Relaxed point defects in Cs3Tl2Cl9 (P-3m1)

Each is one defect in a periodic cell, named by the atoms that it adds and removes. Nearby atoms may have rearranged, and its site needn't be the most stable one. Unless it was free, the lattice is the bulk crystal's, which may come from another functional.

One interstitial H atom (Cl36Cs12HTl8, charge +1), loosely relaxed in r2SCAN+rVV10:
57
Lattice="-7.3541 0 9.0576 -7.3541 0 -9.0576 0 -12.7377 0" pbc="T T T"
Cs -7.347 -0.024 -9.036
Tl -7.345 -4.221 -7.299
Cl -9.078 -11.734 -6.059
Cl -9.227 -5.369 -6.139
Cl -5.52 -11.73 -6.022
Cs -7.35 -8.523 -6.032
Cl -5.492 -5.329 -6.034
Cl -7.361 -2.069 -6.041
Cs -11.051 -10.799 -3.114
Cs -3.65 -10.62 -3.07
Cl -9.427 -7.35 -3.123
Cs -7.348 -4.157 -3.072
Cl -7.461 -10.586 -2.98
H -10.813 -7.447 -2.99
Cl -5.711 -7.369 -3.014
Cl -3.666 -4.298 -2.977
Cl -11.025 -4.29 -2.928
Cl -9.145 -1.056 -2.944
Cl -5.531 -1.02 -2.937
Tl -11.016 -2.128 -1.679
Tl -3.648 -2.135 -1.722
Tl -7.345 -8.56 -1.562
Cl -9.352 -9.468 -0.114
Cl -7.474 -6.416 -0.051
Cl -11.015 -12.707 0.03
Cl -5.519 -9.601 0.025
Cl -1.898 -9.591 -0.038
Cl -14.635 -6.404 -0.029
Cs -3.67 -6.396 -0.049
Cl -5.532 -3.247 -0.007
Cl -1.812 -3.225 -0.015
Cl -3.66 -0.052 0.037
Cs -7.331 -0.027 0.007
Cl -12.907 -9.563 0.072
Cl -12.859 -3.173 0.061
Cl -9.188 -3.17 0.057
Cs -11.058 -6.292 0.175
Tl -11.002 -10.656 1.795
Tl -3.611 -10.682 1.758
Tl -7.324 -4.217 1.761
Cl -9.046 -11.671 2.943
Cl -5.459 -5.392 2.93
Cl -5.514 -11.739 2.979
Cl -10.999 -8.474 3.012
Cl -3.661 -8.491 2.956
Cl -9.186 -5.324 3.004
Cl -7.304 -2.066 3.021
Cs -7.307 -8.506 3.07
Cs -3.659 -2.17 3.093
Cs -11.005 -2.121 3.119
Cs -7.319 -4.212 5.988
Cl -7.26 -10.62 6.092
Cl -5.215 -7.461 6.089
Cl -9.033 -7.392 6.059
Cl -5.55 -1.07 6.13
Cl -9.139 -1.021 6.089
Tl -7.278 -8.522 7.425

One interstitial H atom (Cl36Cs12HTl8, charge -1), loosely relaxed in r2SCAN+rVV10:
57
Lattice="-7.3541 0 9.0576 -7.3541 0 -9.0576 0 -12.7377 0" pbc="T T T"
Tl -7.344 -4.262 -7.303
Cl -9.197 -11.698 -6.052
Cl -9.243 -5.318 -6.105
Cl -7.302 -2.046 -6.117
Cl -5.605 -11.679 -6.003
Cs -7.379 -8.51 -5.962
Cl -5.458 -5.39 -6.019
H -9.995 -3.074 -3.428
Cl -10.808 -4.253 -3.287
Cl -9.164 -1.511 -3.324
Cs -11.083 -10.59 -3.08
Cs -3.695 -10.627 -3.051
Cs -7.173 -4.373 -3.074
Cl -5.498 -7.517 -2.964
Cl -9.253 -7.401 -2.996
Cl -3.65 -4.284 -3.007
Cl -5.571 -1.045 -2.976
Cl -7.457 -10.716 -2.946
Tl -7.412 -8.525 -1.69
Tl -3.69 -2.114 -1.715
Tl -11.241 -1.915 -1.48
Cl -3.715 -12.687 -0.015
Cl -5.525 -9.558 0.011
Cl -1.887 -9.58 0.024
Cl -12.921 -9.458 0.018
Cl -9.165 -9.463 0.032
Cl -7.343 -6.387 -0.006
Cs -3.703 -6.351 -0.004
Cl -0.073 -6.414 0.009
Cs -11.031 -6.347 0.027
Cl -13.038 -3.341 0.029
Cl -9.125 -3.262 0.017
Cl -5.529 -3.147 -0.05
Cl -1.915 -3.119 -0.024
Cs -7.394 -0.01 0.012
Cl -11.011 -12.472 0.106
Tl -3.68 -10.571 1.721
Tl -7.438 -4.227 1.702
Tl -11.043 -10.554 1.824
Cl -5.517 -5.267 2.94
Cs -3.793 -2.042 2.909
Cl -5.581 -11.625 2.957
Cl -11.038 -8.385 3.038
Cl -3.685 -8.406 3
Cl -9.275 -5.356 3.029
Cl -7.405 -2.04 2.983
Cl -9.129 -11.653 3.084
Cs -7.358 -8.453 3.098
Cs -11.044 -2.095 3.059
Cl -5.66 -0.94 5.888
Cs -7.387 -4.171 5.956
Cl -7.339 -10.584 6.107
Cl -9.247 -7.403 6.09
Cl -5.449 -7.283 6.085
Cl -9.192 -0.997 6.08
Tl -7.333 -8.42 7.359
Cs -7.35 -12.715 9.043

One interstitial H atom (Cl36Cs12HTl8, atomic moments summing to 0.8 μB), loosely relaxed in r2SCAN+rVV10:
57
Lattice="-7.3541 0 9.0576 -7.3541 0 -9.0576 0 -12.7377 0" pbc="T T T"
Tl -7.38 -4.246 -7.303
Cl -5.581 -11.69 -6.061
Cl -5.472 -5.332 -6.063
Cl -7.304 -2.04 -6.132
Cl -9.2 -11.702 -6.047
Cs -7.388 -8.498 -5.954
Cl -9.257 -5.299 -6.049
H -9.992 -3.124 -3.445
Cl -9.215 -1.518 -3.263
Cl -10.857 -4.239 -3.236
Cs -3.688 -10.612 -3.055
Cs -11.087 -10.506 -3.098
Cs -7.137 -4.389 -3.078
Cl -5.491 -7.502 -2.967
Cl -9.243 -7.385 -2.974
Cl -3.649 -4.285 -2.984
Cl -5.579 -1.044 -2.99
Cl -7.468 -10.713 -2.938
Tl -7.401 -8.523 -1.696
Tl -3.688 -2.101 -1.725
Tl -11.171 -1.973 -1.506
Cl -12.959 -3.308 -0.077
Cs -7.354 -12.711 0.031
Cl -3.712 -12.693 -0.02
Cs -0.028 -12.697 0
Cl -10.977 -12.559 -0.02
Cl -1.874 -9.557 0.013
Cl -12.896 -9.49 0.036
Cl -5.532 -9.539 0.021
Cl -7.36 -6.356 -0.002
Cs -3.701 -6.364 0.013
Cl -0.064 -6.378 0.043
Cl -9.243 -3.194 -0.046
Cl -5.555 -3.163 -0.044
Cl -1.892 -3.145 -0.001
Cl -9.193 -9.48 0.066
Cs -11.035 -6.386 0.065
Tl -3.687 -10.575 1.732
Tl -7.404 -4.234 1.701
Tl -11.046 -10.534 1.813
Cs -3.803 -2.042 2.874
Cl -9.161 -11.662 3.04
Cl -5.579 -11.655 2.981
Cl -3.694 -8.408 2.998
Cl -9.28 -5.315 2.979
Cl -5.512 -5.274 2.985
Cl -7.41 -2.047 2.954
Cl -11.049 -8.377 3.063
Cs -7.362 -8.447 3.108
Cs -11.039 -2.09 3.099
Cs -7.447 -4.219 5.936
Cl -5.557 -1.046 5.983
Cl -7.317 -10.595 6.097
Cl -9.243 -7.405 6.085
Cl -5.469 -7.268 6.118
Cl -9.161 -1.006 6.082
Tl -7.342 -8.429 7.362
